Relaxed structures: Pm-3m RuAl(110) on R-3m B6P(10-11)

2 cells of RuAl(110) on 1 of B6P(10-11), with [1-1-1] along [1-10-1]; the film is strained by +2.1% and +0.2% in the plane and −0.5% along its normal. The learned potential PET-MAD placed the film on the substrate, for up to three pairs of terminations. DFT then relaxed up to 6 Å on each side of the interface, with the rest of the substrate held and the rest of the film rigid, and the same atoms of each slab alone.

The interface (12 Al, 48 B, 8 P and 12 Ru atoms), relaxed in r2SCAN+rVV10:
80
Lattice="5.2341 0 0 1.8268 4.905 0 0 0 43.2" pbc="T T F"
P 6.282 4.36 6.547
B 3.554 2.469 7.336
B 2.199 1.526 7.393
B 3.708 0.77 7.744
B 2.019 3.204 7.745
B 4.657 2.037 8.618
B 3.535 3.653 8.618
B 2.183 0.376 8.691
B 1.116 1.918 8.689
B 3.676 0.843 9.523
B 2.073 3.152 9.524
B 3.642 2.53 9.987
B 2.183 1.517 10.172
P 6.324 4.393 10.577
P 4.639 3.222 11.464
B 1.724 1.198 11.835
B 0.253 0.176 12.043
B 5.463 1.857 12.511
B 3.647 4.471 12.511
B 2.794 0.799 13.323
B 1.724 2.339 13.323
B 4.513 0.641 13.444
B 2.176 4.006 13.444
B 5.487 1.874 14.256
B 3.671 4.488 14.256
B 1.82 1.264 14.724
B 0.349 0.242 14.932
P 4.496 3.123 15.304
P 2.812 1.953 16.201
B 6.958 4.834 16.573
B 5.487 3.812 16.781
B 3.636 0.588 17.249
B 1.82 3.202 17.249
B 5.131 1.07 18.061
B 2.794 4.435 18.061
B 5.583 2.737 18.183
B 4.513 4.277 18.183
B 3.66 0.605 18.994
B 1.845 3.219 18.994
B 7.054 4.9 19.462
B 5.583 3.878 19.67
P 2.667 1.853 20.035
P 0.985 0.684 20.944
B 5.133 3.566 21.32
B 3.653 2.537 21.508
B 5.222 1.939 21.98
B 3.64 4.217 21.98
B 6.183 3.18 22.826
B 5.138 4.684 22.826
B 3.742 1.449 22.893
B 2.664 3.001 22.893
B 5.224 1.966 23.709
B 3.665 4.209 23.709
B 5.229 3.633 24.324
B 3.656 2.54 24.355
P 0.922 0.64 24.729
Ru 6.312 4.385 26.226
Ru 2.583 1.795 26.252
Al 5.194 2.016 26.417
Al 3.702 4.164 26.417
Ru 0.924 0.642 28.424
Al 3.543 0.635 28.358
Al 1.831 3.099 28.358
Ru 4.449 3.091 28.492
Al 5.316 1.845 30.537
Ru 2.696 1.873 30.483
Al 3.584 4.338 30.537
Ru 6.205 4.311 30.484
Ru 0.92 0.64 32.611
Al 3.537 0.639 32.594
Al 1.833 3.092 32.594
Ru 4.451 3.092 32.611
Ru 2.684 1.864 34.665
Al 5.301 1.864 34.697
Al 3.597 4.316 34.697
Ru 6.215 4.316 34.665
Ru 0.918 0.636 36.747
Al 3.533 0.637 36.725
Al 1.83 3.089 36.725
Ru 4.449 3.089 36.747

The strained slab of Pm-3m RuAl(110) alone (12 Al and 12 Ru atoms), relaxed in r2SCAN+rVV10:
24
Lattice="5.2341 0 0 1.8268 4.905 0 0 0 24" pbc="T T F"
Ru 2.686 1.867 6.79
Al 5.303 1.867 6.811
Al 3.599 4.319 6.811
Ru 6.216 4.319 6.79
Ru 0.92 0.641 8.88
Al 3.537 0.641 8.854
Al 1.834 3.093 8.854
Ru 4.451 3.093 8.88
Ru 2.686 1.867 10.944
Ru 6.216 4.32 10.944
Al 5.303 1.867 10.958
Al 3.599 4.32 10.958
Ru 0.921 0.641 13.05
Al 3.537 0.641 13.033
Al 1.834 3.093 13.033
Ru 4.451 3.094 13.05
Ru 2.684 1.865 15.104
Al 5.301 1.865 15.136
Al 3.598 4.318 15.136
Ru 6.215 4.318 15.104
Ru 0.919 0.638 17.186
Al 3.534 0.638 17.164
Al 1.83 3.091 17.164
Ru 4.449 3.09 17.186
